Relaxed structures: amorphous As50Ge20Te30

A learned potential made each cell by melting and quenching, and DFT then relaxed it at 0 K.

A cell of the glass, with its volume free (As50Ge20Te30), relaxed in r2SCAN+rVV10:
100
Lattice="14.2418 0 0 0 14.2418 0 0 0 14.2418" pbc="T T T"
Te 0.336 9.389 0.218
Te 13.393 3.2 0.319
Te 10.688 10.24 0.415
As 1.763 2.447 0.459
Te 11.988 6.958 0.572
As 4.636 10.168 0.613
Ge 7.977 6.312 0.736
As 10.181 5.023 0.777
Te 14.151 13.459 0.891
Ge 3.747 13.876 0.959
Te 7.645 0.905 1.065
Te 5.802 4.96 1.414
Te 2.109 5.913 1.525
Ge 8.36 10.54 1.526
Ge 13.812 5.44 1.791
Ge 1.11 11.321 1.868
As 3.552 11.766 2.213
Ge 6.11 2.48 2.464
As 8.15 8.194 2.525
As 3.775 1.506 2.593
Te 10.818 1.32 2.782
Ge 13.076 2.566 2.921
Te 9.982 4.901 3.395
Te 8.207 12.078 3.578
As 0.811 1.293 3.663
As 10.258 7.495 3.758
As 13.847 10.922 3.839
As 11.926 13.395 3.769
Te 2.746 8.429 3.941
As 13.357 4.751 4.126
As 6.22 8.18 4.108
As 0.165 8.563 4.495
Te 4.294 0.014 4.687
As 7.099 2.987 4.699
Te 3.587 4.303 4.726
As 10.145 10.685 4.702
Ge 1.093 3.426 4.96
As 7.164 6.233 5.262
As 13.596 0.267 5.356
As 8.455 1.071 5.432
Te 3.503 10.493 5.608
Ge 4.969 2.317 5.71
As 0.532 12.351 5.7
As 6.718 9.945 5.833
As 10.754 12.781 5.88
As 9.314 7.2 5.993
Te 10.184 2.717 6.523
As 8.985 9.587 6.595
As 0.356 9.006 6.942
As 12.254 9.621 7.168
As 12.777 12.036 7.18
As 0.407 3.309 7.347
As 1.587 1.2 7.411
Te 11.948 5.739 7.356
As 5.962 6.273 7.426
As 3.624 8.796 7.61
Ge 7.52 0.81 7.725
As 1.961 5.289 7.742
As 6.078 8.729 7.912
Ge 14.239 6.789 8.021
Te 5.317 2.127 8.269
Te 7.523 12.485 8.429
Te 3.65 12.974 8.443
As 7.926 5.98 8.961
As 9.32 1.598 9.169
Ge 3.421 10.513 9.355
Te 0.679 0.027 9.581
Ge 12.198 9.87 9.747
Ge 11.161 6.565 9.763
As 12.775 1.515 9.868
Te 10.849 12.442 9.869
Ge 8.363 3.726 9.969
Te 9.836 8.725 10.144
As 2.256 5.331 10.163
Ge 5.6 12.716 10.218
As 4.159 6.949 10.423
Te 1.046 10.416 10.395
Te 13.552 7.346 10.547
As 2.377 2.893 10.749
Te 14.048 3.618 10.876
Ge 6.461 6.144 11.024
As 5.213 10.432 11.106
Ge 8.355 0.278 11.205
Te 10.561 4.536 11.275
As 8.912 12.139 11.658
As 5.877 0.362 11.796
Te 6.543 3.678 11.877
As 12.368 12.592 12.104
As 12.5 0.82 12.218
Ge 2.127 9.382 12.553
As 3.597 7.361 12.794
Te 10.053 1.572 12.922
Te 7.434 7.777 12.89
As 3.647 11.262 12.853
As 3.086 3.665 13.006
As 1.725 5.766 13.146
As 1.856 0.201 13.629
As 10.401 12.69 13.612
As 6.702 11.199 14.024
Ge 5.942 13.607 14.07

A cell of the glass, with its volume free (As50Ge20Te30), relaxed in r2SCAN+rVV10:
100
Lattice="14.2953 0 0 0 14.2953 0 0 0 14.2953" pbc="T T T"
Te 10.652 5.851 0.616
Te 4.494 4.667 0.66
As 2.035 5.786 0.74
Te 8.239 2.766 0.989
As 13.028 6.776 1.277
Ge 12.78 9.286 1.295
Te 5.109 13.836 1.298
Te 0.848 10.317 1.71
As 12.896 2.647 2.018
As 9.283 9.046 2.246
As 5.122 11.251 2.191
Ge 1.198 0.253 2.345
As 1.009 2.712 2.407
Te 7.775 11.248 2.74
Ge 10.748 4.381 2.849
As 5.864 7.689 2.765
Ge 3.483 8.669 2.939
As 11.306 10.428 2.898
Ge 7.001 4.073 3.014
As 11.893 0.619 3.147
As 4.94 5.467 3.082
Te 1.875 6.515 3.202
As 3.528 14.224 3.323
Te 7.72 0.401 3.798
As 4.128 2.357 3.811
Te 12.492 6.235 3.787
As 13.824 13.575 3.882
Te 8.737 5.457 4.383
As 4.521 12.201 4.465
As 6.407 2.443 4.788
As 0.737 3.19 4.806
As 2.217 11.35 4.906
Ge 6.38 7.938 5.14
Te 12.377 9.528 5.125
As 11.07 1.791 5.198
As 10.049 12.349 5.232
As 2.866 9.031 5.441
Ge 0.179 0.897 5.607
As 3.017 3.184 5.726
Te 8.855 8.589 5.664
As 9.248 0.301 5.961
As 5.096 9.775 6.066
As 12.242 11.918 6.382
As 12.512 4.524 6.497
Te 5.893 5.738 6.53
As 2.342 0.3 6.592
Te 8.423 11.117 6.882
As 12.44 0.801 6.999
Te 0.291 6.045 6.995
As 1.972 12.184 7.239
As 10.734 6.066 7.304
As 3.881 6.637 8.067
As 4.345 12.23 8.053
Te 8.987 4.31 8.17
As 12.869 2.864 8.301
Ge 4.965 8.838 8.334
Te 11.148 11.14 8.643
Te 5.868 2.058 8.822
As 1.959 3.279 8.849
As 1.825 0.816 8.963
As 7.233 8.742 9.328
Ge 4.102 0.014 9.406
Ge 10.72 2.987 9.539
Ge 13.999 5.808 9.546
Te 11.715 7.104 9.488
As 9.457 0.899 9.762
As 3.882 10.536 9.831
Te 13.696 10.963 10.004
Ge 4.078 3.486 10.148
As 4.634 5.932 10.309
As 7.387 12.666 10.264
Te 1.292 7.81 10.514
As 7.031 6.742 10.723
Ge 6.204 10.528 10.753
Te 13.104 14.286 10.814
As 0.784 3.921 11.011
Ge 7.542 1.74 11.06
As 9.406 11.714 11.344
Ge 10.596 13.96 11.575
As 12.396 9.463 11.731
Ge 4.408 14.24 11.804
Ge 13.205 2.43 11.921
Te 11.163 4.01 11.887
Ge 2.681 5.99 12.015
Te 9.56 8.037 12.237
As 6.79 14.056 12.275
Te 3.461 2.347 12.437
Te 3.02 12.232 12.399
Te 7.474 3.836 12.729
As 14.13 8.006 12.727
As 7.112 7.639 13.071
As 6.292 10.023 13.152
As 1.485 9.738 13.522
As 8.237 11.532 13.592
As 12.045 10.797 13.788
Te 10.632 0.293 14.113
Te 3.385 7.893 14.066
Te 0.764 13.989 14.132
Ge 13.06 1.396 14.188
Ge 9.817 9.791 14.175

A cell of the glass, with its volume free (As50Ge20Te30), relaxed in r2SCAN+rVV10:
100
Lattice="14.2731 0 0 0 14.2731 0 0 0 14.2731" pbc="T T T"
As 13.113 12.703 0.049
As 1.129 0.157 0.145
As 5.708 3.654 0.097
Te 10.954 11.148 0.493
As 4.69 10.335 0.694
As 6.193 1.357 0.815
As 12.933 2.623 0.813
As 0.452 10.231 0.903
As 3.287 13.651 0.976
As 0.389 6.192 1.102
As 1.898 8.141 1.083
As 9.983 0.375 1.293
As 3.612 3.611 1.436
Ge 2.55 11.342 1.553
As 4.032 6.028 1.804
Ge 12.56 7.173 1.886
As 10.756 2.584 2.046
As 6.507 6.484 2.068
As 6.095 11.884 2.059
As 0.253 1.32 2.166
Te 13.221 13.348 2.621
Te 7.205 2.576 2.927
As 7.463 9.998 2.989
As 5.55 8.506 3.119
As 12.329 9.264 3.248
As 0.768 4.986 3.267
Te 3.538 0.391 3.382
As 8.669 0.4 3.494
As 11.632 5.679 3.599
Ge 3.034 5.672 4.026
Ge 4.617 12.358 3.971
Te 2.555 10.786 4.119
As 10.871 1.366 4.214
Te 10.313 7.873 4.236
Te 10.037 11.633 4.549
As 0.001 8.387 4.552
As 13.631 6.042 5.032
Te 3.537 3.433 5.321
Ge 7.631 10.871 5.384
Ge 5.728 8.399 5.649
Te 9.974 3.237 5.821
Te 3.104 7.572 5.839
As 6.111 12.789 5.847
Te 14.01 2.239 6.182
Te 6.767 5.98 6.382
Te 13.58 12.068 6.405
Te 6.099 2.122 6.486
Ge 13.767 9.471 6.751
As 11.053 12.574 6.772
Ge 3.8 5.296 7.406
Ge 11.869 2.803 7.552
As 8.074 9.798 7.643
Te 4.694 11.47 7.591
Te 8.144 0.475 7.821
As 1.301 5.28 7.905
Te 11.744 8.438 7.994
Te 2.746 14.236 8.127
Ge 10.333 10.625 8.151
Ge 0.91 1.752 8.47
As 5.089 3.149 8.643
Te 1.424 9.667 8.581
As 8.917 3.721 8.938
As 12.431 4.804 8.921
As 6.906 6.626 8.882
As 11.501 0.851 9.025
Ge 6.778 11.354 9.19
Ge 1.795 7.179 9.341
Ge 4.514 0.984 9.801
As 1.644 3.729 9.767
Ge 6.684 13.851 9.772
As 6.828 4.38 10.021
Te 4.373 6.699 9.969
As 13.566 1.161 10.242
As 10.376 5.3 10.258
Ge 9.934 2.108 10.491
As 10.031 11.341 10.481
As 13.616 3.623 10.742
Te 12.584 11.995 10.921
As 9.818 8.993 11.217
Te 5.582 9.871 11.152
As 13.392 9.491 11.363
Te 8.638 0.169 11.723
Te 0.737 6.676 11.71
Te 2.184 12.272 11.867
As 10.942 3.681 12.113
As 4.456 3.618 12.233
As 4.085 1.161 12.254
As 1.707 1.796 12.636
Ge 7.798 9.346 12.663
Ge 1.043 10.163 12.797
As 2.552 8.165 12.926
As 5.092 11.867 12.942
Ge 11.52 9.265 13.002
Te 12.184 0.836 13.31
Te 8.685 4.052 13.452
As 2.367 4.027 13.564
Te 7.796 11.747 13.623
Te 6.489 7.208 13.701
Ge 8.389 1.507 14.033
Te 10.938 7.008 14.148

A cell of the glass, with its volume free (As50Ge20Te30), relaxed in r2SCAN+rVV10:
100
Lattice="14.1643 0 0 0 14.1643 0 0 0 14.1643" pbc="T T T"
Te 6.29 12.274 0.494
As 0.143 6.672 0.594
Ge 2.243 1.718 0.977
As 11.931 7.116 1.039
Ge 6.836 9.78 1.021
Te 2.844 12.151 1.094
Te 11.6 12.621 1.096
Ge 11.239 1.084 1.174
As 0.894 13.852 1.338
Te 5.089 3.943 1.435
Ge 1.036 8.84 1.412
As 9.203 9.436 1.515
As 8.732 1.214 1.591
Te 3.468 7.683 1.577
Te 4.713 1.202 1.709
As 8.965 5.295 1.774
As 11.386 4.887 2.003
Ge 7.905 13.081 2.408
As 1.327 3.304 2.654
Ge 5.384 9.108 2.948
Ge 8.784 7.457 3.107
As 9.533 11.283 3.156
Te 8.47 3.212 3.418
Te 13.943 9.919 3.389
Ge 3.49 4.257 3.457
Ge 12.655 7.615 3.471
Te 12.428 1.593 3.619
Ge 13.793 13.33 3.612
As 6.447 7.052 3.82
Ge 2.979 6.616 4.004
Te 0.428 5.999 4.51
Te 6.757 13.431 4.711
As 1.89 13.978 4.733
Te 3.92 10.234 4.79
As 1.435 2.212 4.932
Te 7.584 10.731 4.928
Te 10.504 7.87 5.089
As 3.888 2.728 5.375
Te 11.923 11.923 5.749
Ge 3.891 7.821 6.066
As 6.498 7.813 6.13
As 11.874 1.325 6.252
As 12.265 5.078 6.404
As 7.782 5.733 6.512
Te 10.235 3.323 6.554
As 1.166 11.237 6.779
As 10.232 13.696 6.769
Te 7.225 2.024 7.063
As 3.85 4.565 7.075
As 1.373 8.072 7.082
As 1.269 13.689 7.144
As 13.003 8.601 7.249
Te 0.085 3.993 7.787
Ge 6.232 4.319 7.775
As 13.147 10.981 7.907
Te 3.81 13.928 7.882
As 9.153 6.969 8.219
Ge 11.344 5.86 8.544
As 2.473 9.935 8.462
Ge 0.795 6.338 8.797
Te 10.081 10.05 9.021
Te 7.051 13.694 9.043
Te 11.343 14.022 9.138
As 3.009 3.512 9.189
As 12.862 7.558 9.496
Te 4.499 7.321 9.605
As 7.56 9.58 9.58
Ge 6.302 5.483 9.996
As 8.739 3.099 10.149
Te 11.495 3.602 10.066
Ge 9.077 0.694 10.22
As 5.094 2.484 10.272
As 0.872 10.077 10.337
As 2.571 5.661 10.449
Ge 3.493 13.369 10.45
As 8.553 6.262 10.532
Ge 7.14 11.678 10.705
Te 0.99 12.677 10.711
Ge 11.42 11.419 10.916
As 0.762 1.774 11.187
As 13.978 4.08 11.374
Te 4.663 11.228 11.433
As 8.352 8.476 11.655
As 4.26 0.973 12.016
As 5.664 4.158 11.975
As 2.081 8.984 12.273
As 14.134 7.598 12.448
As 12.925 1.168 12.55
As 8.035 3.461 12.538
Te 9.176 11.776 12.54
As 9.584 0.206 12.559
Te 10.998 6.169 12.667
As 2.51 2.537 12.782
Te 12.43 9.568 12.979
Te 6.203 8.124 13.225
As 7.507 1.171 13.505
As 13.605 13.178 13.606
As 13.479 3.283 13.652
As 11.114 3.87 13.916
As 1.016 10.578 13.856

A cell of the glass, with its volume free (As50Ge20Te30), relaxed in r2SCAN+rVV10:
100
Lattice="14.2825 0 0 0 14.2825 0 0 0 14.2825" pbc="T T T"
As 3.73 13.792 0.055
Te 8.127 4.05 0.337
Te 6.221 6.112 0.32
Ge 13.502 7.768 0.312
As 1.412 10.8 0.796
As 5.506 0.838 1.236
Ge 13.573 1.879 1.378
As 7.42 13.563 1.438
As 11.245 7.927 1.639
As 13.879 5.473 1.794
Ge 14.211 12.524 1.799
As 12.421 10.892 1.873
Te 11.081 1.964 2.063
As 10.422 12.259 2.158
Te 3.008 3.602 2.315
Te 2.655 7.279 2.379
As 0.738 9.062 2.453
Te 4.072 10.956 2.529
Te 11.434 5.509 2.7
Ge 6.482 11.913 3.025
As 0.773 1.268 3.292
As 5.295 4.561 3.288
Te 7.874 9.716 3.382
Ge 11.486 14.071 3.423
As 4.578 0.823 3.584
Ge 0.869 4.574 3.693
As 13.875 13.559 3.994
As 6.4 2.504 4.194
As 4.424 7.874 4.321
Ge 10.012 11.006 4.287
As 11.82 9.253 4.421
As 2.762 12.177 4.472
Te 8.401 5.02 4.57
Ge 1.323 10.131 4.672
As 13.852 2.797 4.788
Te 6.152 13.482 5.062
As 10.152 7.6 5.194
As 4.331 5.545 5.318
Te 9.994 0.381 5.446
Te 0.717 6.569 5.365
As 2.906 8.814 6.035
As 4.194 11.015 6.14
Te 13.445 10.439 6.161
Ge 8.944 12.318 6.207
Ge 6.627 5.76 6.252
Te 5.616 2.312 6.747
As 1.062 2.962 6.768
Te 11.04 3.776 6.76
Ge 11.313 6.412 7.02
Te 6.548 8.242 7.066
As 9.069 8.906 7.05
Te 0.6 0.531 7.615
As 13.663 6.446 7.746
Ge 13.46 4.005 8.051
As 6.702 4.197 8.169
Te 10.819 11.948 8.228
As 3.446 12.143 8.224
Ge 11.43 0.323 8.438
Ge 9.088 3.482 8.638
As 9.73 7.209 8.729
As 1.15 11.383 8.942
Te 4.053 6.29 9.043
Te 8.856 0.985 9.228
Te 1.864 8.804 9.172
Te 6.72 12.344 9.199
As 4.831 10.466 9.439
As 11.352 8.707 9.814
As 3.9 2.651 10.046
As 2.311 4.566 10.122
Ge 0.295 1.174 10.167
Ge 9.039 11.617 10.244
As 13.739 3.546 10.462
Ge 12.663 6.659 10.494
Te 12.698 13.753 10.749
As 9.847 4.526 10.8
As 2.61 0.696 10.915
As 9.33 9.301 11.113
Te 0.668 7.756 11.448
As 11.553 2.834 11.456
Te 1.418 11.946 11.493
Ge 4.524 6.596 11.583
Ge 3.929 11.23 11.607
As 6.646 9.055 11.912
Te 8.069 2.981 12.085
As 6.942 6.613 12.13
As 4.561 3.047 12.427
Te 9.406 13.147 12.354
As 5.228 13.183 12.439
As 2.949 4.976 12.534
As 11.973 6.52 12.914
Te 4.143 8.987 13.063
As 2.685 1.538 13.258
As 9.951 9.763 13.427
As 11.739 4.122 13.613
Ge 7.232 12.263 13.61
Te 13.185 10.421 13.662
As 9.845 7.31 13.925
As 7.515 9.813 14.123
Te 13.935 14.166 14.082
As 14.12 3.813 14.242

A cell of the glass, with its volume free (As50Ge20Te30), relaxed in r2SCAN+rVV10:
100
Lattice="14.2248 0 0 0 14.2248 0 0 0 14.2248" pbc="T T T"
Te 10.644 6.26 0.134
As 1.332 9.509 0.061
Ge 13.111 9.632 0.443
As 6.938 4.915 0.481
Ge 4.51 11.819 0.642
As 7.263 8.007 0.696
As 2.049 11.683 1.012
Ge 4.537 14.152 1.37
As 6.7 1.169 1.466
Ge 12.824 4.237 1.516
Te 1.027 5.567 1.542
Te 13.779 1.507 1.612
Te 7.814 10.437 1.701
Te 9.748 2.95 1.776
Ge 11.19 0.629 2.152
Te 3.948 3.552 2.224
As 11.594 9.132 2.306
As 11.189 11.707 2.283
As 5.33 10.399 2.492
As 6.24 2.886 3.264
Te 1.459 8.914 3.421
Te 13.437 12.203 3.589
Te 3.61 13.67 3.818
As 0.855 1.489 3.924
Ge 13.275 9.631 3.972
Te 12.308 4.912 4.14
As 1.566 5.899 4.133
As 4.076 6.528 4.08
Te 7.87 13.275 4.059
Ge 2.321 3.495 4.247
Te 8.252 5.893 4.419
As 5.548 12.014 4.415
Te 11.114 0.946 4.847
Ge 13.178 2.557 4.976
As 4.303 8.81 5.136
Ge 9.971 3.715 5.207
Te 8.358 9.124 5.219
As 5.591 1.662 5.404
Te 12.557 8.151 6.006
As 2.048 9.278 5.971
Ge 8.619 11.64 6.021
As 3.707 3.056 6.25
Ge 4.597 5.352 6.22
Ge 7.026 5.061 6.52
Te 11.124 12.118 6.708
As 7.418 2.621 6.859
As 1.599 7.027 7.07
As 13.671 3.024 7.314
Ge 5.071 12.717 7.28
Te 1.749 14.036 7.283
As 13.469 0.515 7.376
Ge 4.983 8.527 7.463
Ge 7.429 8.563 7.629
Te 11.226 3.906 7.759
As 11.602 9.807 7.841
As 7.495 12.489 8
As 3.763 6.53 8.213
As 13.893 10.46 8.639
Te 3.924 10.633 8.592
Te 8.095 6.256 8.651
As 2.562 1.639 8.959
As 6.062 2.823 8.974
Ge 0.534 8.134 8.978
As 9.497 1.075 9.424
Te 8.135 10.357 9.375
Te 4.876 0.464 9.613
As 12.926 6.733 9.869
Te 13.19 14.157 9.923
As 8.147 2.968 10.31
As 14.132 3.466 10.501
Ge 11.509 1.987 10.61
As 2.36 8.368 10.634
Te 2.448 4.401 10.796
As 11.548 8.589 10.86
As 13.038 10.595 10.932
As 0.999 1.301 10.984
Te 8.809 13.252 10.961
Te 2.432 12.191 11.398
As 5.422 5.833 11.569
As 5.667 8.359 11.71
Ge 1.062 10.04 11.875
As 13.847 6.344 12.121
As 10.943 4.574 12.203
As 2.037 6.557 12.278
As 7.79 1.718 12.407
As 7.742 5.538 12.404
As 8.029 8.026 12.572
Te 5.967 11.804 12.633
As 13.326 4.031 12.793
Te 11.592 0.769 13.062
Ge 12.239 7.918 13.138
Te 10.01 10.595 13.222
Ge 9.882 2.652 13.428
As 1.246 13.252 13.514
As 8.267 12.583 13.671
As 6.025 2.744 13.824
Te 2.86 1.055 13.942
As 4.656 5.756 13.977
As 4.923 8.266 14.113
As 12.125 11.84 14.195
